Relaxed point defects in LaBiO3 (R3c)

Each is one defect in a periodic cell, named by the atoms that it adds and removes. Nearby atoms may have rearranged, and its site needn't be the most stable one. Unless it was free, the lattice is the bulk crystal's, which may come from another functional.

One interstitial S atom (Bi12La12O36S), loosely relaxed in r2SCAN:
61
Lattice="-3.1715 1.8311 -9.8322 -6.343 -7.3243 -4.9161 -9.5145 5.4932 0" pbc="T T T"
O -17.415 -0.123 -12.991
O -10.351 -3.935 -12.934
O -13.574 -1.398 -12.828
La -15.864 -1.79 -12.332
La -9.516 -1.806 -12.298
Bi -12.678 0.034 -11.438
Bi -6.31 -0.015 -11.439
O -11.574 2.454 -10.818
O -11.237 -1.864 -10.554
O -14.366 3.647 -10.596
O -15.207 -0.239 -10.495
O -8.629 -3.297 -10.417
O -8.684 -0.422 -10.416
La -12.682 -3.655 -10.022
La -9.503 1.752 -9.909
La -6.361 -3.597 -9.778
Bi -12.458 3.847 -9.36
Bi -6.445 3.621 -9.081
Bi -9.599 -1.903 -8.985
Bi -15.874 -1.785 -9.038
O -13.57 1.605 -8.693
O -11.035 -3.827 -8.194
O -13.384 -2.11 -8.063
O -4.132 0.478 -8.136
O -10.246 3.352 -8.117
O -7.75 1.747 -8.047
O -7.167 -5.047 -7.881
O -10.387 0.395 -7.929
O -7.493 -2.208 -7.784
La -6.336 -0.082 -7.389
S -14.053 2.615 -7.414
La -12.612 -0.05 -7.199
Bi -3.23 1.81 -6.632
Bi -9.456 1.856 -6.59
Bi -6.808 -3.638 -6.255
O -9.024 -3.942 -5.663
O -5.563 1.424 -5.611
O -8.642 4.144 -5.561
O -5.572 -1.481 -5.471
O -8.125 0.044 -5.499
O -11.256 5.446 -5.521
O -11.903 -1.537 -5.394
O -14.344 0.045 -5.43
O -11.664 1.4 -5.281
La -6.354 -7.2 -5.019
La -9.619 -1.756 -4.913
La -12.696 3.619 -4.899
Bi -6.413 0.047 -4.07
Bi -12.718 -0.02 -3.914
O -7.316 2.314 -3.321
O -7.852 -1.872 -3.101
O -10.36 -0.358 -3.065
O -4.046 -0.387 -3.089
O -11.026 3.708 -3.11
O -4.016 -3.29 -3.018
La -9.589 1.852 -2.783
La -3.242 1.767 -2.609
Bi -6.421 3.618 -1.783
O -8.723 3.549 -0.996
O -2.268 0.508 -0.698
O -4.888 1.638 -0.743

One interstitial S atom (Bi12La12O36S, charge +2), loosely relaxed in r2SCAN:
61
Lattice="-3.1715 1.8311 -9.8322 -6.343 -7.3243 -4.9161 -9.5145 5.4932 0" pbc="T T T"
Bi -12.77 -3.506 -14.045
O -13.567 -1.537 -12.921
O -17.346 -0.026 -12.907
O -10.318 -3.872 -12.849
La -9.501 -1.752 -12.224
Bi -12.727 0.032 -11.464
Bi -9.549 -5.397 -11.442
O -14.33 3.518 -10.77
O -11.679 2.179 -10.691
O -15.112 -0.388 -10.49
O -8.655 -3.262 -10.408
O -8.545 -0.405 -10.363
O -11.157 -1.712 -10.272
La -15.88 1.774 -10.117
La -12.721 -3.617 -9.923
La -9.432 1.732 -9.901
La -12.657 7.15 -9.805
Bi -12.534 3.599 -9.271
Bi -9.511 -1.854 -8.917
O -13.967 1.647 -8.439
O -7.3 -4.809 -8.058
O -11.031 -3.627 -8.118
O -6.199 -2.079 -8.128
O -10.378 3.344 -8.146
O -13.54 -2.247 -8.034
O -10.336 0.332 -7.999
O -4.152 0.514 -7.976
O -7.855 1.938 -7.928
La -12.606 -0.185 -7.502
La -9.55 5.509 -7.387
S -5.038 -2.819 -7.327
La -6.363 0.207 -7.211
Bi -9.622 1.925 -6.572
Bi -6.837 -4.37 -6.03
O -9.091 -3.802 -5.756
O -14.479 -0.202 -5.704
O -12.09 1.499 -5.687
O -11.853 -1.416 -5.587
O -8.738 4.041 -5.496
O -11.275 5.476 -5.525
O -5.672 -1.381 -5.393
O -8.128 0.194 -5.372
O -5.475 1.517 -5.409
La -3.301 -1.765 -4.988
La -9.578 -1.679 -4.949
Bi -12.782 0.024 -4.182
Bi -9.605 5.455 -4.064
Bi -6.408 0.03 -3.926
O -7.204 2.277 -3.18
O -10.981 3.581 -3.234
O -7.89 -1.867 -3.071
O -10.488 -0.401 -3.096
O -3.964 -0.395 -3.062
O -4.014 -3.284 -3.003
La -9.513 1.788 -2.753
La -3.292 1.831 -2.74
Bi -3.043 -1.926 -1.663
Bi -6.358 3.618 -1.687
O -1.808 0.986 -0.892
O -4.807 1.611 -0.799
O -8.677 3.282 -0.846

One interstitial S atom (Bi12La12O36S, charge +4), loosely relaxed in r2SCAN:
61
Lattice="-3.1715 1.8311 -9.8322 -6.343 -7.3243 -4.9161 -9.5145 5.4932 0" pbc="T T T"
Bi -12.785 -3.463 -14.072
O -13.544 -1.543 -13.001
O -10.233 -3.829 -12.931
O -17.289 -0.016 -12.872
La -9.44 -1.716 -12.28
La -15.851 -1.809 -12.24
Bi -9.527 -5.33 -11.492
Bi -12.678 0.025 -11.5
Bi -6.282 -0.094 -11.386
O -11.746 5.032 -10.556
O -11.806 2.124 -10.529
O -14.387 3.56 -10.492
O -8.648 -3.209 -10.449
O -11.152 -1.72 -10.389
O -14.988 -0.345 -10.402
O -8.533 -0.358 -10.335
La -15.926 1.77 -10.06
La -12.723 -3.555 -9.973
La -9.493 1.772 -9.915
La -12.584 7.146 -9.845
Bi -12.496 3.647 -9.114
Bi -9.562 -1.841 -8.963
Bi -15.875 -1.817 -8.926
O -7.418 -4.988 -8.236
O -11.047 -3.73 -8.198
O -13.46 -2.257 -8.057
O -10.394 0.391 -8.02
O -4.133 0.588 -8.047
O -7.896 2.074 -8.019
O -10.392 3.366 -8.049
O -6.754 -2.126 -7.816
O -14.4 1.836 -7.795
La -12.683 -0.084 -7.466
La -6.419 0.467 -7.486
S -5.295 -2.239 -7.34
Bi -12.588 -3.66 -6.608
Bi -9.652 1.909 -6.561
Bi -6.94 -4.522 -6.217
O -9.037 -3.817 -5.81
O -5.367 -2.195 -5.813
O -11.816 -1.474 -5.671
O -14.399 -0.23 -5.692
O -7.971 0.047 -5.627
O -11.929 1.473 -5.633
O -5.528 1.522 -5.581
O -8.72 4.057 -5.477
O -11.211 5.503 -5.45
La -9.532 -1.678 -5.012
La -12.533 3.663 -4.847
Bi -12.73 -0.05 -4.155
Bi -6.494 0.2 -4.034
O -7.222 2.076 -3.191
O -7.823 -1.749 -3.118
O -4.052 -0.526 -3.089
O -10.445 -0.376 -3.13
O -10.936 3.616 -3.069
O -3.888 -3.381 -2.909
La -3.356 1.706 -2.812
La -9.575 1.783 -2.561
O -1.778 0.953 -0.964
O -4.808 1.632 -0.828

One interstitial S atom (Bi12La12O36S, charge -1, atomic moments summing to 0.8 μB), loosely relaxed in r2SCAN:
61
Lattice="-3.1715 1.8311 -9.8322 -6.343 -7.3243 -4.9161 -9.5145 5.4932 0" pbc="T T T"
O -17.437 -0.152 -13.025
O -10.337 -3.923 -12.913
O -13.582 -1.393 -12.881
La -15.859 -1.806 -12.41
La -9.514 -1.787 -12.282
Bi -6.304 -0.022 -11.391
Bi -12.697 0.123 -11.401
O -11.472 2.396 -10.994
O -14.339 3.593 -10.709
O -15.307 -0.259 -10.593
O -11.193 -1.842 -10.519
O -8.58 -3.285 -10.395
O -8.642 -0.422 -10.396
La -12.66 -3.636 -10.038
La -9.432 1.742 -9.903
La -15.78 1.868 -9.731
Bi -12.473 3.618 -9.439
O -13.327 1.317 -9.214
Bi -15.906 -1.787 -9.093
Bi -9.562 -1.923 -8.955
Bi -6.408 3.636 -9.027
O -11.034 -3.806 -8.172
O -10.236 3.31 -8.155
O -13.387 -2.059 -8.087
O -4.163 0.489 -8.082
O -7.73 1.734 -7.985
O -7.16 -5.067 -7.868
O -10.365 0.391 -7.921
O -7.467 -2.206 -7.712
S -14.031 2.685 -7.391
La -6.315 -0.093 -7.251
La -12.652 0.05 -7.268
Bi -3.21 1.808 -6.611
Bi -9.478 1.874 -6.582
Bi -6.738 -3.671 -6.233
O -8.956 -3.955 -5.624
O -8.637 4.162 -5.618
O -11.303 5.405 -5.555
O -14.379 0.021 -5.457
O -5.542 1.423 -5.516
O -11.91 -1.508 -5.407
O -8.175 0.113 -5.377
O -11.71 1.438 -5.262
O -5.719 -1.451 -5.238
La -6.365 -7.276 -5.022
La -9.625 -1.766 -4.904
La -3.284 -1.849 -4.873
Bi -12.744 -0.031 -3.943
Bi -6.495 0.087 -3.915
O -7.368 2.433 -3.375
O -7.848 -1.847 -3.084
O -10.392 -0.35 -3.068
O -11.061 3.746 -3.129
O -4.026 -3.265 -2.994
O -4.065 -0.377 -2.982
La -9.62 1.895 -2.879
La -3.247 1.784 -2.565
Bi -6.492 3.677 -1.793
O -8.757 3.51 -1.058
O -2.266 0.508 -0.667
O -4.863 1.68 -0.683

One interstitial S atom (Bi12La12O36S, charge +1, atomic moments summing to 0.8 μB), loosely relaxed in r2SCAN:
61
Lattice="-3.1715 1.8311 -9.8322 -6.343 -7.3243 -4.9161 -9.5145 5.4932 0" pbc="T T T"
O -17.41 -0.077 -12.987
O -10.367 -3.968 -12.95
O -13.538 -1.414 -12.81
La -15.849 -1.765 -12.361
La -9.54 -1.798 -12.306
Bi -12.694 0.024 -11.391
Bi -6.322 0.012 -11.438
O -11.658 2.462 -10.675
O -15.228 -0.256 -10.553
O -8.689 -3.304 -10.46
O -11.25 -1.856 -10.531
O -14.343 3.67 -10.507
O -8.708 -0.411 -10.429
La -12.703 -3.65 -9.99
La -6.408 -3.599 -9.902
La -9.515 1.778 -9.917
Bi -12.484 3.941 -9.282
Bi -15.888 -1.772 -9.058
Bi -6.424 3.602 -9.053
Bi -9.596 -1.884 -8.999
O -13.81 1.3 -8.663
O -11.039 -3.823 -8.155
O -4.064 0.384 -8.14
O -7.75 1.801 -8.076
O -10.316 3.389 -8.111
O -7.232 -5.005 -7.967
O -13.397 -2.152 -8.035
O -10.355 0.421 -7.964
O -7.408 -2.173 -7.899
S -13.944 2.494 -7.548
La -6.34 -0.046 -7.421
La -12.526 -0.137 -7.189
Bi -3.22 1.809 -6.616
Bi -9.466 1.876 -6.582
Bi -6.819 -3.602 -6.365
O -8.907 -3.908 -5.65
O -5.567 1.456 -5.642
O -8.656 4.142 -5.567
O -5.544 -1.457 -5.524
O -8.122 0.038 -5.535
O -14.315 0.096 -5.463
O -11.272 5.439 -5.524
O -11.889 -1.567 -5.362
O -11.606 1.399 -5.274
La -6.325 -7.137 -5.026
La -12.691 3.602 -4.898
La -9.606 -1.741 -4.848
Bi -6.398 0.048 -4.109
Bi -12.712 0.004 -3.913
O -7.316 2.272 -3.267
O -7.847 -1.821 -3.052
O -4.043 -0.398 -3.092
O -11.027 3.701 -3.095
O -4.015 -3.306 -3.001
O -10.381 -0.351 -3.009
La -9.592 1.847 -2.726
La -3.247 1.759 -2.608
Bi -6.385 3.587 -1.752
O -8.734 3.554 -0.917
O -2.263 0.497 -0.697
O -4.865 1.681 -0.733

One interstitial S atom (Bi12La12O36S, charge +3, atomic moments summing to 0.8 μB), loosely relaxed in r2SCAN:
61
Lattice="-3.1715 1.8311 -9.8322 -6.343 -7.3243 -4.9161 -9.5145 5.4932 0" pbc="T T T"
Bi -12.771 -3.601 -14.145
O -10.087 -3.78 -13.267
O -17.478 -0.31 -13.082
O -13.549 -1.477 -13.034
La -9.337 -1.561 -12.359
S -10.81 -4.727 -12.274
Bi -12.748 -0.079 -11.514
Bi -8.451 -5.534 -11.033
O -15.775 -0.139 -10.85
O -8.43 -3.213 -10.645
O -11.126 -1.943 -10.605
O -8.65 -0.332 -10.475
O -14.28 3.879 -10.437
O -11.703 5.064 -10.433
O -11.944 2.136 -10.332
La -9.559 1.746 -9.866
La -15.668 2.091 -9.86
Bi -9.516 -1.901 -9.075
Bi -12.586 3.64 -8.952
O -7.257 -5.057 -8.166
O -11.016 -3.673 -8.127
O -4.532 1.248 -8.092
O -10.416 3.184 -8.08
O -13.605 -2.187 -7.999
O -7.164 -2.182 -8
O -14.114 1.824 -7.992
O -7.878 1.793 -8.022
O -10.316 0.244 -7.915
La -9.451 5.299 -7.692
La -9.511 -5.445 -7.583
La -12.67 -0.029 -7.387
La -6.547 -0.041 -7.295
Bi -6.42 -3.729 -6.582
Bi -9.533 1.781 -6.524
O -8.827 -3.921 -5.712
O -8.522 4.22 -5.722
O -11.191 5.127 -5.74
O -14.348 -0.059 -5.601
O -5.592 -1.552 -5.458
O -11.848 -1.487 -5.502
O -8.093 0.037 -5.483
O -11.83 1.387 -5.477
O -5.566 1.396 -5.502
La -15.692 -1.874 -5.258
La -3.276 -1.947 -4.995
La -9.555 -1.768 -4.995
La -6.325 3.63 -5.002
Bi -9.521 5.399 -4.19
Bi -12.666 -0.053 -4.044
Bi -6.311 0.047 -4.018
O -3.915 -0.318 -3.215
O -3.864 -3.208 -3.057
O -7.246 2.206 -3.116
O -10.79 3.771 -3.088
O -7.903 -1.78 -2.978
O -10.402 -0.352 -3.041
La -9.5 1.805 -2.469
Bi -3.028 -1.649 -1.654
Bi -6.336 3.635 -1.68
O -2.155 0.54 -0.837
O -4.935 1.732 -0.716

One interstitial Cu atom (Bi12CuLa12O36, charge +1), loosely relaxed in r2SCAN:
61
Lattice="-3.1715 1.8311 -9.8322 -6.343 -7.3243 -4.9161 -9.5145 5.4932 0" pbc="T T T"
La -9.506 -5.457 -14.721
Bi -12.659 -3.597 -13.954
O -10.292 -3.969 -12.873
O -13.553 -1.479 -12.919
O -17.283 0.036 -12.885
La -9.462 -1.803 -12.314
Bi -12.701 -0.026 -11.468
Bi -9.456 -5.45 -11.41
O -8.66 -0.116 -10.722
O -14.334 3.534 -10.594
O -15.01 -0.405 -10.496
O -11.765 2.244 -10.489
O -11.883 5.187 -10.503
O -11.293 -1.909 -10.419
O -8.656 -3.134 -10.343
La -15.805 1.755 -9.951
La -9.495 1.881 -9.838
Cu -7.641 -1.053 -9.533
Bi -12.712 3.643 -9.081
Bi -9.918 -2.037 -8.823
O -7.242 -5 -8.071
O -11.045 -3.765 -8.058
O -6.866 -1.988 -8.132
O -14.149 1.737 -8.1
O -13.497 -2.216 -8.024
O -10.421 0.352 -8.043
O -10.391 3.324 -7.965
O -3.976 0.44 -7.911
O -7.825 1.872 -7.918
La -9.484 -5.5 -7.425
La -12.71 -0.011 -7.444
La -9.526 5.498 -7.428
La -6.252 0.149 -7.255
Bi -6.287 -3.661 -6.608
Bi -9.581 1.829 -6.549
O -8.699 -3.95 -5.598
O -11.827 -1.44 -5.577
O -14.448 0.034 -5.581
O -11.926 1.486 -5.641
O -11.189 5.495 -5.588
O -5.465 -1.449 -5.49
O -8.71 4.01 -5.536
O -7.996 0.002 -5.411
O -5.454 1.478 -5.411
La -12.675 3.682 -5.088
La -6.465 3.561 -4.983
La -9.509 -1.805 -4.936
Bi -12.696 0.045 -4.129
Bi -9.545 5.452 -4.097
Bi -6.302 -0.058 -3.988
O -10.892 3.547 -3.287
O -4.013 -3.248 -3.159
O -3.804 -0.316 -3.213
O -7.833 -1.926 -3.092
O -10.365 -0.394 -3.092
O -7.222 2.207 -3.086
La -9.489 1.756 -2.567
Bi -3.011 -1.789 -1.797
Bi -6.441 3.658 -1.611
O -2.219 0.432 -0.676
O -4.836 1.809 -0.633

One interstitial Cu atom (Bi12CuLa12O36, charge +3), loosely relaxed in r2SCAN:
61
Lattice="-3.1715 1.8311 -9.8322 -6.343 -7.3243 -4.9161 -9.5145 5.4932 0" pbc="T T T"
Bi -12.753 -3.561 -13.896
O -10.291 -4.01 -12.926
O -13.487 -1.64 -12.933
O -17.269 -0.013 -12.922
La -9.475 -1.868 -12.331
Bi -9.435 -5.463 -11.445
Bi -12.631 -0.068 -11.438
O -8.46 -3.131 -10.518
O -14.943 -0.548 -10.497
O -12 5.108 -10.509
O -11.103 -1.831 -10.424
O -11.929 2.198 -10.447
O -14.631 3.705 -10.449
O -8.479 -0.301 -10.238
Cu -6.803 -1.089 -9.993
La -15.792 1.553 -9.966
La -12.694 -3.643 -9.853
La -9.557 1.862 -9.766
Bi -12.749 3.687 -8.992
Bi -9.53 -1.846 -8.904
O -7.007 -1.944 -8.236
O -7.264 -4.988 -8.082
O -14.158 1.735 -8.083
O -11.069 -3.622 -7.974
O -13.576 -2.217 -7.983
O -10.364 0.302 -8.011
O -10.517 3.289 -7.969
O -3.99 0.413 -7.923
O -7.91 1.963 -7.903
La -12.686 -0.039 -7.453
La -9.529 -5.335 -7.446
La -9.524 5.441 -7.444
La -6.327 0.217 -7.31
Bi -6.283 -3.623 -6.629
Bi -9.578 1.827 -6.458
O -11.96 1.481 -5.652
O -11.16 5.446 -5.652
O -8.715 -4.022 -5.576
O -5.493 -1.374 -5.633
O -14.48 0.07 -5.574
O -11.869 -1.413 -5.499
O -5.514 1.534 -5.451
O -8.684 3.926 -5.506
O -8.046 0.022 -5.437
La -12.715 3.694 -5.308
La -15.837 -1.821 -4.931
La -9.526 -1.81 -4.933
Bi -12.728 0.055 -4.126
Bi -9.524 5.378 -4.099
Bi -6.312 -0.014 -4.047
O -3.786 -0.168 -3.379
O -4.134 -2.972 -3.266
O -10.931 3.494 -3.302
O -7.82 -1.914 -3.086
O -10.385 -0.452 -3.053
O -7.222 2.175 -3.056
La -9.46 1.714 -2.529
Bi -3.013 -1.562 -2.052
Bi -6.417 3.654 -1.608
O -2.261 0.11 -0.9
O -4.873 1.772 -0.609

One interstitial Cu atom (Bi12CuLa12O36, charge -1), loosely relaxed in r2SCAN:
61
Lattice="-3.1715 1.8311 -9.8322 -6.343 -7.3243 -4.9161 -9.5145 5.4932 0" pbc="T T T"
O -10.311 -3.977 -12.968
O -13.604 -1.408 -12.953
O -17.312 -0.052 -12.903
La -9.52 -1.805 -12.401
Bi -9.47 -5.422 -11.455
Bi -6.364 -0.067 -11.478
Bi -12.67 0.008 -11.534
O -8.578 -3.181 -10.617
O -8.754 -0.281 -10.554
O -14.305 3.622 -10.584
O -11.204 -1.816 -10.542
O -15.071 -0.317 -10.502
O -11.754 2.228 -10.52
O -11.81 5.12 -10.536
O -5.676 1.992 -10.265
La -12.682 -3.535 -9.889
La -9.542 1.841 -9.864
La -6.323 -3.583 -9.847
La -12.684 7.166 -9.819
Bi -9.346 -1.79 -9.074
Bi -15.912 -1.746 -9.02
Bi -12.671 3.581 -9.04
Bi -6.433 3.608 -8.972
O -7.093 -1.762 -8.437
O -7.559 -4.982 -8.309
O -13.966 1.77 -8.217
O -11.035 -3.739 -8.05
O -13.476 -2.144 -8.024
O -10.313 0.388 -7.981
O -3.975 0.442 -7.969
O -7.878 1.941 -7.994
O -10.405 3.312 -7.958
La -6.292 0.208 -7.552
La -12.617 -0.015 -7.414
La -9.523 5.498 -7.404
Cu -5.465 -2.628 -6.935
Bi -12.704 -3.627 -6.564
Bi -9.536 1.852 -6.509
Bi -6.782 -4.624 -6.239
O -5.279 -1.139 -5.715
O -8 -0.005 -5.662
O -8.901 -4.077 -5.617
O -11.685 -1.446 -5.579
O -11.834 1.468 -5.552
O -5.563 1.647 -5.569
O -14.213 -0.237 -5.538
O -8.681 4.105 -5.509
O -11.226 5.477 -5.547
La -9.441 -1.822 -5.032
La -12.669 3.661 -4.965
Bi -6.366 0.103 -4.206
Bi -12.606 -0.025 -4.086
O -4.055 -3.311 -3.188
O -7.829 -1.887 -3.194
O -10.209 -0.304 -3.196
O -4.045 -0.409 -3.086
O -7.212 2.232 -3.122
O -10.987 3.682 -3.104
La -9.496 1.875 -2.554
La -3.401 1.757 -2.542
O -4.947 1.792 -0.614

One interstitial Cu atom (Bi12CuLa12O36, charge -3), loosely relaxed in r2SCAN:
61
Lattice="-3.1715 1.8311 -9.8322 -6.343 -7.3243 -4.9161 -9.5145 5.4932 0" pbc="T T T"
Bi -12.504 -3.508 -13.925
O -10.434 -3.802 -13.045
O -17.214 -0.033 -13.046
O -13.408 -1.507 -12.881
La -15.806 -1.825 -12.473
La -9.477 -1.823 -12.252
Bi -12.616 0.007 -11.45
Bi -6.733 0.774 -10.781
O -14.252 3.21 -10.703
O -15.166 -0.396 -10.56
O -11.671 2.165 -10.451
O -11.972 5.063 -10.486
O -8.753 -3.229 -10.373
O -11.287 -1.805 -10.366
O -8.898 -0.343 -10.367
La -6.445 -3.716 -9.982
La -12.73 -3.625 -9.98
La -3.171 1.762 -9.713
La -9.433 1.949 -9.734
Bi -12.744 3.553 -9.09
Bi -9.575 -1.815 -8.915
O -13.657 -2.163 -8.217
O -14.252 1.671 -8.18
O -7.354 -4.98 -8.131
O -11.075 -3.642 -8.077
O -7.15 -2.135 -7.982
O -10.396 0.435 -7.955
O -10.447 3.343 -7.975
O -4.068 0.325 -7.863
O -7.963 1.95 -7.75
La -12.711 -0.044 -7.59
La -9.567 -5.402 -7.414
La -6.466 0.083 -7.426
Bi -6.346 -3.689 -6.64
Bi -12.669 -3.59 -6.58
Bi -9.698 1.918 -6.44
Bi -3.217 1.469 -6.218
O -11.198 5.312 -5.863
O -11.669 -1.525 -5.793
O -12.133 1.481 -5.837
O -14.368 -0.294 -5.74
O -5.58 1.573 -5.731
O -8.637 4.088 -5.669
O -8.652 -3.845 -5.553
O -5.497 -1.48 -5.561
O -7.983 0.07 -5.427
La -9.434 -1.727 -4.971
La -12.697 3.588 -4.861
Bi -12.775 -0.071 -4.253
O -3.717 0.451 -4.253
Bi -9.555 5.385 -4.187
Bi -6.141 0.087 -4.139
O -10.703 3.238 -3.605
O -4.166 -3.654 -3.383
O -10.248 -0.431 -3.167
O -7.104 2.215 -3.196
O -7.774 -1.847 -3.023
La -9.325 1.687 -2.603
Cu -12.153 2.453 -2.179
O -1.986 0.744 -0.845
O -4.986 2.152 -0.585

One interstitial Cu atom (Bi12CuLa12O36, charge -2, atomic moments summing to 0.7 μB), loosely relaxed in r2SCAN:
61
Lattice="-3.1715 1.8311 -9.8322 -6.343 -7.3243 -4.9161 -9.5145 5.4932 0" pbc="T T T"
O -13.584 -1.387 -12.983
O -17.278 -0.011 -12.814
O -10.389 -4.101 -12.687
La -9.548 -1.886 -12.378
Bi -12.662 0.053 -11.577
Bi -6.383 -0.109 -11.488
Bi -9.396 -5.468 -11.29
O -14.307 3.538 -10.658
O -8.554 -3.158 -10.556
O -8.74 -0.273 -10.558
O -11.708 2.264 -10.594
O -11.176 -1.745 -10.474
O -15.06 -0.349 -10.503
O -5.668 1.798 -10.04
La -12.675 -3.508 -9.918
La -9.53 1.835 -9.867
La -6.332 -3.641 -9.74
La -12.691 7.195 -9.683
Bi -9.37 -1.739 -9.054
Bi -12.679 3.563 -9.092
Bi -6.427 3.637 -9.066
Bi -16.016 -1.723 -9.013
O -7.72 -5.295 -8.606
O -6.983 -1.676 -8.425
O -13.885 1.848 -8.217
O -11.05 -3.639 -8.089
O -13.45 -2.106 -8.029
O -10.302 0.402 -7.999
O -10.412 3.304 -8.014
O -7.843 2.058 -7.948
O -3.863 0.365 -7.845
La -6.213 0.33 -7.55
La -12.616 0.019 -7.398
La -9.494 5.471 -7.408
Cu -5.792 -2.566 -6.993
Bi -12.738 -3.572 -6.585
Bi -9.509 1.924 -6.499
Bi -6.72 -4.608 -5.987
O -8.998 -4.042 -5.81
O -5.335 -1.117 -5.714
O -7.983 0.06 -5.674
O -11.663 -1.436 -5.571
O -8.629 4.052 -5.601
O -11.189 5.298 -5.625
O -14.183 -0.271 -5.49
O -11.857 1.461 -5.543
O -5.482 1.649 -5.463
La -9.407 -1.806 -5.088
La -12.752 3.612 -5.005
Bi -6.369 0.088 -4.185
Bi -12.567 -0.028 -4.048
O -10.146 -0.278 -3.253
O -4.11 -3.347 -3.216
O -7.829 -1.931 -3.214
O -7.209 2.296 -3.151
O -11.051 3.637 -3.156
O -4.04 -0.422 -3.089
La -3.438 1.827 -2.675
La -9.49 1.923 -2.601
O -8.677 3.386 -0.779
O -4.919 1.726 -0.661

One interstitial Cu atom (Bi12CuLa12O36, atomic moments summing to 0.8 μB), loosely relaxed in r2SCAN:
61
Lattice="-3.1715 1.8311 -9.8322 -6.343 -7.3243 -4.9161 -9.5145 5.4932 0" pbc="T T T"
Bi -12.655 -3.605 -13.972
O -17.307 -0.056 -12.96
O -10.317 -3.978 -12.935
O -13.491 -1.494 -12.847
La -15.809 -1.801 -12.326
La -9.431 -1.846 -12.257
Bi -9.377 -5.378 -11.457
Bi -12.629 -0.017 -11.403
O -8.293 -3.379 -10.791
O -8.59 -0.139 -10.703
O -14.931 -0.434 -10.457
O -11.738 2.28 -10.528
O -14.297 3.609 -10.548
O -11.854 5.192 -10.549
O -11.204 -1.948 -10.408
La -15.68 1.745 -9.945
La -9.483 1.89 -9.888
Cu -7.957 -1.365 -9.466
Bi -12.663 3.706 -9.064
Bi -10.284 -1.811 -8.479
O -11.081 -3.893 -8.118
O -6.863 -2.077 -8.127
O -10.508 0.543 -8.088
O -7.171 -5.042 -8.043
O -13.512 -2.217 -8.012
O -4.002 0.413 -8.046
O -14.092 1.809 -7.98
O -7.815 1.856 -7.967
O -10.304 3.392 -7.993
La -9.453 -5.475 -7.465
La -6.245 0.11 -7.377
La -12.762 0.015 -7.316
Bi -6.315 -3.612 -6.58
Bi -9.537 1.882 -6.569
O -8.747 -3.93 -5.62
O -5.443 -1.424 -5.565
O -11.159 5.532 -5.571
O -8.053 -0.065 -5.483
O -14.431 0.04 -5.493
O -11.87 1.483 -5.527
O -5.568 1.459 -5.516
O -8.699 3.993 -5.532
O -11.858 -1.432 -5.448
La -12.656 3.702 -5.06
La -6.437 3.554 -5.024
La -6.352 -7.304 -4.939
La -9.544 -1.813 -4.856
Bi -6.334 -0.053 -4.076
Bi -9.526 5.451 -4.071
Bi -12.727 0.06 -4.032
O -4.036 -3.171 -3.206
O -3.854 -0.286 -3.203
O -10.925 3.605 -3.237
O -7.817 -1.914 -3.069
O -7.274 2.202 -3.128
O -10.385 -0.407 -2.986
La -9.539 1.785 -2.565
Bi -3.115 -1.772 -1.749
Bi -6.456 3.609 -1.646
O -2.248 0.44 -0.692
O -4.836 1.809 -0.657

One interstitial Cu atom (Bi12CuLa12O36, charge +2, atomic moments summing to 0.9 μB), loosely relaxed in r2SCAN:
61
Lattice="-3.1715 1.8311 -9.8322 -6.343 -7.3243 -4.9161 -9.5145 5.4932 0" pbc="T T T"
Bi -12.66 -3.618 -13.954
O -10.263 -3.967 -12.859
O -13.536 -1.517 -12.919
O -17.257 0.045 -12.855
La -9.466 -1.79 -12.397
Bi -12.689 -0.057 -11.465
Bi -9.424 -5.447 -11.396
O -8.744 -0.155 -10.706
O -14.335 3.586 -10.582
O -14.961 -0.459 -10.49
O -11.793 2.252 -10.496
O -11.858 5.199 -10.478
O -11.303 -1.949 -10.448
O -8.498 -2.904 -10.331
La -15.704 1.708 -9.972
La -9.515 1.905 -9.877
Cu -7.675 -1.2 -9.671
Bi -12.688 3.655 -9.068
Bi -10.018 -1.942 -8.79
O -6.849 -1.964 -8.198
O -7.238 -5.003 -8.107
O -11.041 -3.732 -8.056
O -10.493 0.334 -8.088
O -14.151 1.753 -8.108
O -13.504 -2.216 -8.013
O -7.849 1.776 -7.992
O -10.382 3.309 -8
O -3.93 0.46 -7.845
La -9.485 -5.488 -7.432
La -12.763 0 -7.403
La -9.52 5.483 -7.423
La -6.246 0.146 -7.255
Bi -6.31 -3.664 -6.618
Bi -9.591 1.802 -6.573
O -8.679 -3.98 -5.581
O -11.841 -1.433 -5.562
O -14.478 0.096 -5.563
O -11.893 1.498 -5.616
O -11.204 5.504 -5.582
O -5.482 -1.464 -5.488
O -8.75 3.958 -5.526
O -8.008 -0.005 -5.43
O -5.442 1.469 -5.417
La -12.69 3.682 -5.066
La -6.487 3.538 -4.97
La -6.303 -7.264 -4.879
La -9.523 -1.819 -4.922
Bi -12.669 0.063 -4.095
Bi -9.549 5.448 -4.088
Bi -6.317 -0.058 -3.996
O -3.997 -3.227 -3.157
O -3.826 -0.313 -3.181
O -10.909 3.585 -3.215
O -7.841 -1.912 -3.112
O -10.403 -0.402 -3.069
O -7.223 2.2 -3.066
La -9.493 1.753 -2.555
Bi -2.996 -1.758 -1.773
Bi -6.446 3.665 -1.594
O -2.195 0.384 -0.695
O -4.816 1.805 -0.641
